Relaxed structures from a DFT study of interstitial W in Ta2O5 (C2/c)

They can include metastable forms and reference structures, such as a clean host or a free molecule. Learned potentials proposed many of the starting structures, and made any amorphous part.

A periodic cell (O50Ta20W, charge +3, atomic moments summing to 0.9 μB), relaxed in r2SCAN:
71
Lattice="6.4114 -7.3006 0.0282 -7.7548 -2.4335 5.341 -5.068 -7.3006 -5.3974" pbc="T T T"
Ta -0.763 -13.382 -4.098
O -5.395 -6.798 -4.078
Ta -3.703 -10.968 -3.97
Ta -3.643 -6.101 -4.02
O -1.787 -14.943 -3.367
O -1.794 -10.096 -3.386
O -4.306 -9.459 -2.867
O 2.231 -11.88 -2.849
O -0.729 -7.598 -2.615
O -0.755 -12.427 -2.532
O -7.209 -10.028 -2.514
O -3.279 -11.812 -2.034
O 3.095 -9.335 -2.01
O -3.293 -6.949 -2.027
Ta -1.451 -10.908 -1.46
Ta -7.897 -8.47 -1.516
Ta -4.304 -13.379 -1.353
O -6.071 -12.653 -1.397
O 0.321 -10.192 -1.409
O -6.116 -7.792 -1.402
Ta 2.081 -10.884 -1.289
Ta -4.349 -8.506 -1.283
Ta -1.633 -6.05 -1.349
O 0.277 -5.354 -1.281
Ta 2.156 -5.991 -1.164
O -8.836 -11.784 -0.774
O -2.454 -14.216 -0.718
O -2.473 -9.381 -0.714
O 3.95 -6.924 -0.668
O -2.486 -4.469 -0.678
O -4.957 -14.868 -0.208
O -4.989 -10.009 -0.188
O 1.433 -7.576 -0.189
O -4.978 -5.12 -0.217
O 1.47 -2.688 -0.142
O -7.863 -14.305 0.117
O -1.377 -11.814 0.166
O -1.455 -7.044 0.164
O -1.458 -2.111 0.164
O -7.774 -9.308 0.261
O -3.962 -12.514 0.64
O -10.332 -10.076 0.61
O -3.977 -7.636 0.642
O -3.969 -2.774 0.645
O 2.461 -5.201 0.719
Ta -8.604 -11.138 1.08
Ta -2.126 -8.579 1.23
O -6.748 -6.849 1.248
Ta -8.59 -5.914 1.161
O -6.779 -11.662 1.267
O -0.35 -9.264 1.317
O -0.379 -4.378 1.305
Ta -2.128 -3.59 1.255
Ta -4.986 -10.996 1.368
Ta 1.408 -8.529 1.382
Ta -4.87 -6.015 1.37
O -9.414 -7.68 1.898
O -3.184 -10.082 1.977
O -3.137 -5.21 1.951
W -7.432 -8.479 2.115
O -5.689 -9.431 2.442
O 0.754 -7.025 2.482
O -5.697 -4.611 2.486
O -2.118 -7.595 2.809
O -8.567 -5.137 2.813
O -4.63 -6.931 3.341
O -4.637 -2.085 3.351
Ta -2.822 -10.902 3.942
Ta -2.743 -6.122 3.902
O -1.041 -10.205 3.993
Ta -5.702 -3.621 4.043

A periodic cell (O50Ta20W, charge +3, atomic moments summing to 0.9 μB), relaxed in r2SCAN:
71
Lattice="6.4114 -7.3006 0.0282 -7.7548 -2.4335 5.341 -5.068 -7.3006 -5.3974" pbc="T T T"
Ta -0.738 -13.425 -4.163
O -5.388 -6.86 -4.119
Ta -3.648 -11.032 -3.978
Ta -3.628 -6.144 -4.016
O -1.81 -14.991 -3.418
O -1.772 -10.129 -3.439
O 2.17 -11.958 -2.855
O -4.287 -9.492 -2.871
O -0.696 -12.51 -2.578
O -7.19 -10.02 -2.509
O -0.767 -7.685 -2.54
O -3.255 -11.85 -2.049
O 3.164 -9.426 -2.027
O -3.24 -6.98 -2.044
Ta -1.416 -11.026 -1.506
O 0.507 -10.226 -1.496
Ta -1.455 -5.936 -1.521
O -6.067 -12.649 -1.356
Ta -7.838 -8.503 -1.416
O -6.081 -7.776 -1.383
O 0.355 -5.436 -1.359
Ta -4.294 -13.387 -1.297
Ta 2.226 -11.027 -1.276
Ta -4.328 -8.492 -1.342
Ta 2.176 -6.068 -1.284
W -0.48 -8.603 -0.857
O -8.868 -11.827 -0.766
O -2.452 -14.253 -0.726
O -2.381 -9.31 -0.728
O 3.892 -7.024 -0.675
O -2.385 -4.484 -0.681
O 1.301 -7.798 -0.257
O -4.948 -14.899 -0.206
O -4.867 -10.001 -0.181
O -4.936 -5.176 -0.205
O 1.44 -2.748 -0.166
O -7.9 -14.342 0.089
O -1.407 -11.86 0.143
O -1.475 -7.032 0.089
O -7.853 -9.455 0.154
O -1.433 -2.173 0.19
O -3.941 -12.533 0.645
O -10.356 -10.127 0.605
O -3.961 -7.66 0.704
O 2.414 -5.306 0.672
O -3.941 -2.826 0.686
Ta -8.534 -11.093 1.041
O -0.375 -9.185 1.122
O -6.758 -11.702 1.244
Ta -8.511 -6.066 1.181
O -6.754 -6.826 1.278
Ta -2.117 -3.666 1.319
Ta -4.976 -10.995 1.374
Ta -2.31 -8.5 1.37
Ta -5.021 -6.065 1.407
O -0.346 -4.405 1.352
Ta 1.531 -8.568 1.548
O -9.504 -7.676 1.932
O -3.137 -10.099 2.002
O -3.116 -5.252 1.999
O -5.647 -9.523 2.512
O 0.745 -7.05 2.511
O -5.657 -4.597 2.499
O -8.512 -5.18 2.802
O -2.042 -7.608 2.918
O -4.623 -6.994 3.319
O -4.663 -2.114 3.343
Ta -2.744 -6.062 3.914
Ta -2.809 -11.024 3.958
O -1.05 -10.218 3.968
Ta -5.741 -3.658 4.099

A periodic cell (O50Ta20W, charge +2), relaxed in r2SCAN:
71
Lattice="6.4114 -7.3006 0.0282 -7.7548 -2.4335 5.341 -5.068 -7.3006 -5.3974" pbc="T T T"
Ta -0.826 -13.494 -4.044
Ta -3.615 -10.924 -3.974
O -5.437 -6.889 -4.04
Ta -3.692 -6.146 -3.916
O -1.816 -14.996 -3.356
O -1.759 -10.089 -3.375
O 2.034 -11.792 -2.871
O -4.282 -9.442 -2.868
O -7.178 -10.027 -2.565
O -0.768 -12.451 -2.527
O -0.774 -7.559 -2.549
O -3.25 -11.786 -2.051
O 3.116 -9.359 -1.955
O -3.313 -6.923 -2.008
Ta -1.44 -6.041 -1.451
Ta -4.163 -13.372 -1.413
O -6.024 -12.619 -1.431
Ta -1.431 -10.913 -1.424
Ta -7.836 -8.545 -1.449
O -6.081 -7.803 -1.37
O 0.346 -10.216 -1.3
Ta -4.298 -8.494 -1.281
O 0.33 -5.343 -1.313
Ta 2.122 -10.889 -1.164
Ta 2.107 -6.027 -1.191
O -2.441 -14.241 -0.726
O -8.851 -11.837 -0.727
O -2.455 -9.367 -0.707
O 3.963 -6.939 -0.656
O -2.46 -4.507 -0.704
O -4.884 -14.961 -0.292
O -4.96 -10.015 -0.174
O -4.974 -5.161 -0.198
O 1.458 -2.72 -0.17
O 1.461 -7.591 -0.142
O -1.577 -11.889 0.144
O -7.805 -9.477 0.141
O -1.45 -7.003 0.137
O -7.817 -14.366 0.186
O -1.436 -2.168 0.167
W -6.054 -13.547 0.509
O -10.342 -10.122 0.646
O -4.136 -12.602 0.74
O -3.962 -7.658 0.673
O 2.491 -5.216 0.71
O -3.953 -2.805 0.677
Ta -8.577 -10.934 1.217
Ta -2.09 -8.487 1.226
Ta -8.533 -6.112 1.247
O -6.71 -11.788 1.324
O -0.357 -9.284 1.319
O -6.776 -6.808 1.321
Ta -2.069 -3.691 1.26
Ta 1.407 -8.572 1.419
Ta -4.99 -6.109 1.39
O -0.306 -4.389 1.355
Ta -4.911 -10.781 1.489
O -3.137 -10.07 1.988
O -9.59 -7.64 1.961
O -3.133 -5.227 1.957
O 0.732 -7.029 2.441
O -5.729 -9.421 2.526
O -5.629 -4.599 2.498
O -2.093 -7.591 2.84
O -8.551 -5.122 2.795
O -4.635 -6.971 3.346
O -4.629 -2.086 3.355
Ta -2.792 -6.039 3.85
Ta -2.772 -10.932 3.978
O -1 -10.228 4.037
Ta -5.641 -3.635 4.07

A periodic cell (O120Ta48W, charge +4), relaxed in r2SCAN:
169
Lattice="-12.8228 0 -0.0563 -3.7247 7.3006 -10.7666 -3.7247 -7.3006 -10.7666" pbc="T T T"
O -17.819 -0.383 -20.918
O -7.811 0.479 -20.177
O -10.578 -0.377 -19.51
O -13.07 0.271 -19.031
O -16.002 -0.235 -18.757
O -12.092 -2.088 -18.181
O -18.501 0.364 -18.185
Ta -16.62 1.301 -17.665
O -14.852 1.974 -17.574
Ta -10.232 -1.233 -17.549
O -8.47 -0.498 -17.493
Ta -13.07 1.242 -17.465
Ta -6.692 -1.207 -17.408
O -17.665 -2.069 -16.884
O -11.257 0.334 -16.861
O -17.66 2.811 -16.884
O -13.787 -0.253 -16.375
O -7.384 -2.714 -16.313
O -7.341 2.177 -16.303
O -16.604 0.339 -16.066
O -10.233 -2.166 -15.971
O -10.217 2.692 -16.042
O -12.765 -2.773 -15.5
O -6.33 -0.338 -15.474
O -12.729 2.082 -15.513
Ta -17.275 -1.121 -15.014
Ta -10.974 -3.657 -14.894
Ta -10.896 1.207 -14.917
Ta -17.256 3.606 -14.899
O -9.189 -4.404 -14.821
Ta -7.463 -3.681 -14.762
O -15.543 -1.926 -14.84
Ta -13.778 -1.185 -14.8
O -9.121 0.491 -14.812
O -15.503 2.903 -14.838
Ta -13.73 3.64 -14.776
Ta -7.356 1.206 -14.724
O -5.475 -2.761 -14.185
O -11.922 -0.353 -14.164
O -11.898 4.515 -14.19
O -5.492 2.088 -14.142
O -14.48 -4.58 -13.805
O -14.422 0.293 -13.661
O -14.414 5.141 -13.675
O -7.998 -2.173 -13.619
O -7.996 2.714 -13.619
O -17.302 -5.157 -13.352
O -17.32 -0.27 -13.379
O -10.947 -2.713 -13.309
O -10.901 2.166 -13.345
O -17.295 4.6 -13.35
O -13.44 -2.067 -12.856
O -6.988 -4.503 -12.772
O -6.999 0.344 -12.777
O -13.399 2.795 -12.818
O -6.997 5.238 -12.764
Ta -5.266 -3.56 -12.469
Ta -11.57 -6.133 -12.269
Ta -14.282 -3.672 -12.276
Ta -11.572 -1.154 -12.244
Ta -5.148 1.24 -12.195
O -16.205 1.947 -12.171
Ta -11.551 3.696 -12.248
Ta -5.147 6.101 -12.19
O -9.81 -5.355 -12.119
O -9.796 -0.509 -12.106
Ta -14.415 1.273 -12.095
O -9.779 4.385 -12.138
Ta -14.437 6.088 -12.091
Ta -8.059 -6.079 -11.982
O -16.206 -3.066 -12.035
Ta -8.006 -1.19 -12.047
Ta -8.004 3.669 -12.041
O -12.635 -4.5 -11.533
O -6.155 -2.105 -11.473
O -12.591 0.37 -11.501
O -6.169 2.774 -11.453
O -12.585 5.221 -11.506
O -15.057 -5.202 -11.039
O -15.099 -0.251 -10.966
O -15.105 4.584 -10.979
O -8.677 -2.711 -10.949
O -8.679 2.153 -10.942
O -8.665 7.034 -10.901
O -11.598 -7.017 -10.665
O -11.767 -2.16 -10.674
O -11.557 2.734 -10.655
O -5.001 -4.463 -10.563
O -5.107 0.24 -10.627
O -5.181 5.159 -10.609
O -7.603 -5.187 -10.107
W -16.167 -3.879 -10.066
O -14.426 -2.868 -10.092
O -7.646 -0.362 -10.095
O -14.085 2.094 -10.128
O -7.687 4.515 -10.087
Ta -12.21 1.268 -9.569
Ta -5.917 -6.225 -9.482
O -10.462 -4.363 -9.455
Ta -12.201 -3.684 -9.549
Ta -5.857 -1.182 -9.508
O -10.467 0.49 -9.459
Ta -5.834 3.639 -9.503
O -10.505 5.345 -9.465
Ta -12.293 6.071 -9.545
Ta -8.661 -3.629 -9.36
Ta -8.697 1.22 -9.357
O -4.064 2.933 -9.416
Ta -15.113 3.639 -9.397
Ta -15.117 -6.197 -9.302
O -4.034 -2.041 -9.333
Ta -15.069 -0.991 -9.301
Ta -8.751 6.006 -9.332
O -13.308 -5.188 -8.825
O -6.838 -2.769 -8.793
O -13.28 -0.335 -8.815
O -6.854 2.084 -8.773
O -13.271 4.521 -8.798
O -9.361 -2.154 -8.286
O -9.372 2.713 -8.266
O -2.985 -4.51 -8.19
O -3.065 0.356 -8.216
O -2.947 5.155 -8.224
O -5.816 -5.122 -7.993
O -12.293 -2.693 -8.008
O -12.258 2.164 -7.965
O -5.822 -0.252 -7.94
O -5.854 4.586 -7.918
O -8.326 -4.516 -7.435
O -14.777 -2.046 -7.411
O -8.339 0.343 -7.418
O -14.772 2.786 -7.426
Ta -12.932 3.671 -6.852
Ta -6.497 -3.651 -6.844
Ta -12.916 -1.202 -6.823
O -11.135 -0.508 -6.774
Ta -6.533 1.259 -6.822
O -11.157 4.376 -6.759
O -4.718 -2.911 -6.719
Ta -9.362 -1.209 -6.696
O -4.748 1.973 -6.694
Ta -9.392 3.657 -6.676
Ta -2.985 1.304 -6.572
Ta -2.948 -3.512 -6.452
O -7.506 -2.098 -6.109
O -13.939 0.348 -6.116
O -7.542 2.791 -6.088
O -10.017 -2.722 -5.596
O -10.03 2.12 -5.604
O -3.615 -0.258 -5.516
O -12.908 -2.175 -5.27
O -6.515 0.268 -5.265
O -12.943 2.708 -5.273
O -9.008 -0.384 -4.756
O -2.599 -2.755 -4.656
O -2.632 2.104 -4.679
Ta -7.138 -1.264 -4.185
Ta -13.562 1.186 -4.183
O -11.814 0.455 -4.102
Ta -10.02 1.123 -4.054
O -5.374 -1.945 -4.042
Ta -3.627 -1.162 -3.905
O -1.782 -0.333 -3.363
O -8.238 2.076 -3.417
O -4.305 0.315 -2.831
O -7.174 -0.285 -2.594
O -9.708 0.361 -2.071
O -12.479 -0.485 -1.399
O -2.415 0.408 -0.675

A periodic cell (O120Ta48W, charge +2), relaxed in r2SCAN:
169
Lattice="-12.8228 0 -0.0563 -3.7247 7.3006 -10.7666 -3.7247 -7.3006 -10.7666" pbc="T T T"
O -17.797 -0.356 -20.884
O -7.818 0.477 -20.195
O -10.623 -0.339 -19.549
W -14.949 1.357 -19.45
O -13.139 0.332 -19.118
O -15.922 -0.301 -18.78
O -12.115 -2.059 -18.194
O -18.524 0.312 -18.192
Ta -10.252 -1.205 -17.615
Ta -16.862 1.229 -17.563
O -8.474 -0.512 -17.519
O -14.939 1.919 -17.471
Ta -6.724 -1.269 -17.389
Ta -13.056 1.287 -17.407
O -17.675 -2.114 -16.882
O -11.252 0.362 -16.879
O -17.679 2.822 -16.866
O -13.763 -0.267 -16.365
O -7.378 -2.74 -16.293
O -7.341 2.169 -16.326
O -10.249 -2.159 -16.037
O -16.656 0.235 -16.039
O -10.221 2.709 -16.007
O -12.754 -2.779 -15.499
O -6.342 -0.362 -15.476
O -12.736 2.099 -15.491
Ta -10.912 -3.651 -14.92
Ta -17.319 -1.267 -14.926
Ta -10.891 1.178 -14.921
O -15.548 2.94 -14.855
Ta -17.317 3.672 -14.916
O -9.145 -4.379 -14.807
O -15.537 -1.951 -14.848
Ta -13.769 -1.222 -14.784
O -9.118 0.485 -14.843
Ta -7.342 1.199 -14.759
Ta -13.775 3.64 -14.755
Ta -7.369 -3.69 -14.698
O -11.921 -0.343 -14.198
O -5.507 2.098 -14.164
O -11.928 4.523 -14.172
O -5.517 -2.798 -14.138
O -14.426 0.279 -13.661
O -14.43 -4.598 -13.636
O -8.013 -2.151 -13.627
O -8.028 2.701 -13.646
O -14.443 5.141 -13.637
O -10.909 -2.691 -13.353
O -17.32 -0.269 -13.375
O -17.335 -5.147 -13.347
O -10.892 2.142 -13.338
O -17.32 4.604 -13.337
O -7.02 -4.514 -12.769
O -13.415 -2.078 -12.818
O -6.992 0.372 -12.804
O -13.414 2.789 -12.812
O -7.016 5.211 -12.777
Ta -11.598 -6.045 -12.268
Ta -11.557 3.631 -12.263
Ta -5.164 -3.625 -12.186
O -16.21 -2.923 -12.163
Ta -11.566 -1.181 -12.238
O -9.787 -0.469 -12.169
Ta -5.143 1.259 -12.233
O -16.198 1.961 -12.181
Ta -5.199 6.107 -12.178
O -9.827 -5.366 -12.132
Ta -14.428 -3.609 -12.08
Ta -8.008 -1.151 -12.078
Ta -14.426 1.23 -12.085
Ta -8.027 3.645 -12.071
O -9.8 4.368 -12.149
Ta -14.48 6.107 -12.075
Ta -8.035 -6.064 -12.045
O -12.59 -4.511 -11.486
O -6.173 -2.067 -11.467
O -12.591 0.362 -11.498
O -6.186 2.783 -11.478
O -12.56 5.255 -11.495
O -15.117 -5.138 -10.972
O -8.67 -2.674 -10.967
O -15.104 -0.26 -10.966
O -8.696 2.159 -10.939
O -15.077 4.597 -10.935
O -8.702 7.026 -10.941
O -11.522 -2.123 -10.665
O -11.596 2.727 -10.656
O -5.175 -4.591 -10.615
O -5.145 0.305 -10.643
O -5.184 5.137 -10.614
O -11.521 -6.873 -10.484
O -7.681 -5.194 -10.098
O -14.092 -2.767 -10.125
O -7.669 -0.333 -10.109
O -14.097 2.082 -10.122
O -7.691 4.503 -10.112
Ta -12.319 5.894 -9.611
Ta -5.864 -6.086 -9.506
O -10.359 -4.367 -9.52
Ta -12.268 -3.578 -9.548
Ta -5.8 -1.172 -9.543
O -10.476 0.5 -9.457
Ta -12.251 1.202 -9.544
Ta -5.859 3.616 -9.524
O -10.495 5.367 -9.489
Ta -15.155 -6.112 -9.425
Ta -8.55 -3.55 -9.379
O -4.051 -1.929 -9.427
Ta -15.104 -1.209 -9.386
Ta -8.7 1.2 -9.363
O -4.087 2.891 -9.439
Ta -15.153 3.585 -9.385
Ta -8.686 6.028 -9.393
O -13.262 -5.28 -8.839
O -6.808 -2.757 -8.783
O -13.259 -0.347 -8.804
O -6.866 2.086 -8.775
O -13.27 4.483 -8.786
O -2.9 -4.608 -8.215
O -9.365 -2.148 -8.249
O -2.954 0.281 -8.212
O -9.368 2.707 -8.245
O -2.958 5.106 -8.218
O -12.263 2.153 -7.963
O -5.871 4.591 -7.958
O -5.85 -5.125 -7.934
O -12.244 -2.712 -7.932
O -5.838 -0.252 -7.947
O -8.34 -4.482 -7.397
O -14.758 -2.075 -7.438
O -8.353 0.347 -7.409
O -14.771 2.775 -7.437
Ta -6.506 -3.624 -6.796
Ta -12.926 -1.178 -6.843
O -11.145 -0.484 -6.761
Ta -6.519 1.237 -6.819
Ta -12.93 3.628 -6.814
O -11.16 4.36 -6.765
Ta -2.975 -3.599 -6.656
O -4.734 -2.898 -6.746
Ta -9.372 -1.186 -6.665
O -4.743 1.944 -6.729
Ta -9.381 3.669 -6.675
Ta -2.971 1.233 -6.63
O -7.526 -2.079 -6.081
O -13.944 0.353 -6.107
O -7.539 2.784 -6.091
O -10.038 -2.702 -5.562
O -3.637 -0.273 -5.529
O -10.044 2.163 -5.55
O -12.931 -2.136 -5.267
O -6.527 0.281 -5.239
O -12.916 2.69 -5.245
O -2.622 -2.775 -4.704
O -9.03 -0.342 -4.713
O -2.615 2.08 -4.685
Ta -7.19 -1.224 -4.132
O -11.826 0.479 -4.06
Ta -13.61 1.183 -4.142
O -5.42 -1.937 -4.046
Ta -3.643 -1.236 -3.957
Ta -10.065 1.199 -3.986
O -1.804 -0.357 -3.366
O -8.194 2.084 -3.37
O -4.307 0.279 -2.848
O -7.204 -0.293 -2.523
O -9.699 0.344 -2.009
O -12.511 -0.482 -1.382
O -2.48 0.356 -0.688

A periodic cell (O120Ta48W), relaxed in r2SCAN:
169
Lattice="-12.8228 0 -0.0563 -3.7247 7.3006 -10.7666 -3.7247 -7.3006 -10.7666" pbc="T T T"
O -17.807 -0.356 -20.919
O -7.784 0.478 -20.18
O -10.592 -0.351 -19.532
O -13.097 0.278 -19.012
O -16 -0.257 -18.748
O -12.091 -2.076 -18.174
O -18.51 0.367 -18.212
Ta -10.247 -1.198 -17.584
Ta -16.668 1.247 -17.631
O -8.471 -0.49 -17.503
O -14.886 1.948 -17.545
Ta -6.691 -1.19 -17.416
Ta -13.105 1.25 -17.448
O -17.673 -2.074 -16.889
O -11.26 0.356 -16.863
O -17.677 2.797 -16.894
O -7.35 -2.698 -16.295
O -13.768 -0.258 -16.342
O -7.361 2.186 -16.308
O -16.662 0.286 -16.061
O -10.244 -2.156 -16.015
O -10.244 2.723 -16.023
O -12.758 -2.771 -15.492
O -6.345 -0.33 -15.471
O -12.752 2.091 -15.5
Ta -10.912 -3.665 -14.902
O -15.546 -1.919 -14.856
Ta -17.322 -1.219 -14.943
Ta -10.914 1.207 -14.916
Ta -17.307 3.639 -14.941
O -9.134 -4.369 -14.818
Ta -13.771 -1.21 -14.766
O -9.134 0.507 -14.831
O -15.545 2.922 -14.846
Ta -7.353 -3.673 -14.731
Ta -7.362 1.214 -14.736
Ta -13.767 3.636 -14.749
O -11.922 -0.334 -14.179
O -5.521 2.102 -14.152
O -11.927 4.517 -14.178
O -5.516 -2.764 -14.147
O -14.443 -4.585 -13.757
O -14.441 0.285 -13.655
O -8.039 -2.157 -13.634
O -8.028 2.717 -13.616
O -14.433 5.135 -13.639
O -17.335 -0.253 -13.373
O -17.328 4.604 -13.371
O -17.31 -5.124 -13.338
O -10.909 -2.695 -13.336
O -10.912 2.165 -13.343
O -7 -4.504 -12.766
O -13.391 -2.042 -12.836
O -7.022 0.357 -12.792
O -13.429 2.768 -12.805
O -7.017 5.23 -12.772
Ta -11.549 -6.096 -12.252
Ta -14.285 -3.658 -12.16
Ta -5.143 -3.579 -12.216
O -16.15 -2.85 -12.234
Ta -11.576 -1.183 -12.224
Ta -5.181 1.254 -12.205
O -16.223 1.937 -12.151
Ta -11.596 3.659 -12.22
Ta -5.168 6.108 -12.195
O -9.785 -5.357 -12.137
Ta -8.034 -1.196 -12.073
O -9.808 -0.476 -12.144
Ta -14.455 1.211 -12.057
O -9.818 4.377 -12.134
Ta -14.436 6.116 -12.071
Ta -8.006 -6.04 -12.028
Ta -8.041 3.682 -12.044
O -12.537 -4.523 -11.535
O -6.207 -2.066 -11.48
O -12.598 0.352 -11.487
O -6.199 2.798 -11.465
O -12.601 5.212 -11.497
O -15.083 -5.252 -11.146
O -15.099 -0.319 -10.978
O -15.112 4.599 -10.96
O -8.705 -2.696 -10.94
O -8.712 2.182 -10.927
O -8.68 7.047 -10.917
O -11.576 -7.032 -10.668
O -11.608 -2.165 -10.653
O -5.211 0.309 -10.625
O -11.6 2.703 -10.648
O -5.182 5.148 -10.625
O -5.122 -4.548 -10.513
W -16.069 -3.622 -10.205
O -7.647 -5.198 -10.09
O -14.057 -2.917 -10.092
O -7.747 -0.326 -10.108
O -14.114 2.077 -10.117
O -7.694 4.529 -10.095
Ta -5.851 -6.133 -9.483
Ta -12.198 -3.678 -9.516
O -4.23 -1.94 -9.452
Ta -5.972 -1.146 -9.508
Ta -12.281 1.194 -9.532
Ta -5.855 3.64 -9.511
O -10.492 5.367 -9.456
Ta -12.28 6.074 -9.55
Ta -15.12 -6.083 -9.384
O -10.439 -4.413 -9.45
Ta -8.685 -3.654 -9.366
Ta -15.132 -1.264 -9.373
O -10.496 0.503 -9.444
O -4.079 2.936 -9.421
Ta -15.123 3.637 -9.392
Ta -8.723 6.065 -9.357
Ta -8.739 1.242 -9.343
O -13.283 -5.206 -8.827
O -6.881 -2.768 -8.773
O -13.27 -0.361 -8.802
O -6.877 2.102 -8.773
O -13.28 4.52 -8.806
O -2.989 -4.535 -8.218
O -9.379 -2.163 -8.249
O -3.029 0.248 -8.201
O -9.393 2.738 -8.247
O -2.963 5.142 -8.216
O -12.231 -2.705 -7.959
O -12.269 2.165 -7.964
O -5.836 -5.143 -7.921
O -5.87 -0.238 -7.92
O -5.856 4.604 -7.941
O -8.35 -4.512 -7.411
O -14.752 -2.064 -7.408
O -8.372 0.361 -7.412
O -14.777 2.781 -7.443
Ta -12.921 -1.177 -6.854
Ta -12.942 3.672 -6.858
Ta -6.52 -3.632 -6.834
O -11.145 -0.478 -6.762
Ta -6.523 1.268 -6.81
O -11.166 4.385 -6.758
O -4.747 -2.889 -6.743
Ta -9.375 -1.193 -6.677
Ta -2.969 1.229 -6.662
O -4.747 1.957 -6.72
Ta -9.391 3.689 -6.659
Ta -2.978 -3.555 -6.575
O -7.531 -2.081 -6.102
O -13.944 0.355 -6.113
O -7.54 2.806 -6.09
O -10.04 -2.702 -5.557
O -10.034 2.147 -5.594
O -3.633 -0.261 -5.517
O -12.927 -2.157 -5.287
O -6.524 0.278 -5.255
O -12.941 2.716 -5.28
O -2.62 -2.765 -4.69
O -9.019 -0.36 -4.737
O -2.616 2.088 -4.686
Ta -7.186 -1.248 -4.162
Ta -13.598 1.218 -4.156
O -5.405 -1.939 -4.057
O -11.831 0.485 -4.096
Ta -10.051 1.193 -4.013
Ta -3.642 -1.203 -3.939
O -1.791 -0.332 -3.368
O -8.19 2.08 -3.425
O -4.299 0.288 -2.834
O -7.165 -0.287 -2.585
O -9.689 0.348 -2.066
O -12.492 -0.495 -1.405
O -2.434 0.378 -0.681
